Relaxed point defects in Sr4CaSi3 (I4/mcm)

Each is one defect in a periodic cell, named by the atoms that it adds and removes. Nearby atoms may have rearranged, and its site needn't be the most stable one. Unless it was free, the lattice is the bulk crystal's, which may come from another functional.

One Ca vacancy (Ca5Si18Sr24), relaxed in r2SCAN:
47
Lattice="3.9725 3.9725 7.954 -7.9449 7.9449 0 11.9174 -27.8072 7.954" pbc="T T T"
Ca -3.972 3.972 0
Sr 1.347 -2.381 2.069
Sr -2.421 -1.38 2.079
Sr -1.355 2.378 2.092
Sr 2.498 -6.474 2.245
Si -3.988 3.967 3.913
Si 3.981 -11.9 4.005
Si 0.002 0.022 4.162
Sr 5.46 -14.449 5.727
Sr 2.492 -9.368 5.743
Sr -1.464 -2.53 5.719
Sr 2.531 -1.502 5.683
Sr -2.548 1.474 5.714
Sr -1.473 5.428 5.706
Sr 1.438 -5.43 5.759
Sr 1.577 2.609 5.834
Ca -0.004 -0.013 7.786
Ca 3.978 -11.911 7.902
Si 4.839 -8.815 7.95
Si 4.826 -0.887 7.943
Si 3.027 0.71 7.938
Si -0.902 3.108 7.947
Si 0.702 4.9 7.949
Si 7.242 -20.79 7.959
Si 8.847 -18.997 7.961
Si 4.918 -16.6 7.97
Si 3.119 -15.003 7.965
Si 7.075 -12.784 7.957
Si 3.106 -7.074 7.958
Ca 3.967 -3.979 8.006
Si 0.87 -3.106 7.951
Ca 7.949 -15.877 8.122
Sr 6.368 -18.498 10.074
Sr 6.507 -10.46 10.149
Sr 9.418 -21.318 10.202
Sr 10.493 -17.363 10.194
Sr 5.414 -14.388 10.225
Sr 9.409 -13.36 10.189
Sr 5.453 -6.522 10.165
Sr 2.485 -1.441 10.181
Si 7.943 -15.911 11.746
Si 3.964 -3.989 11.903
Si 11.933 -19.857 11.995
Sr 5.447 -9.416 13.663
Sr 9.3 -18.268 13.816
Sr 10.366 -14.51 13.829
Sr 6.598 -13.509 13.839
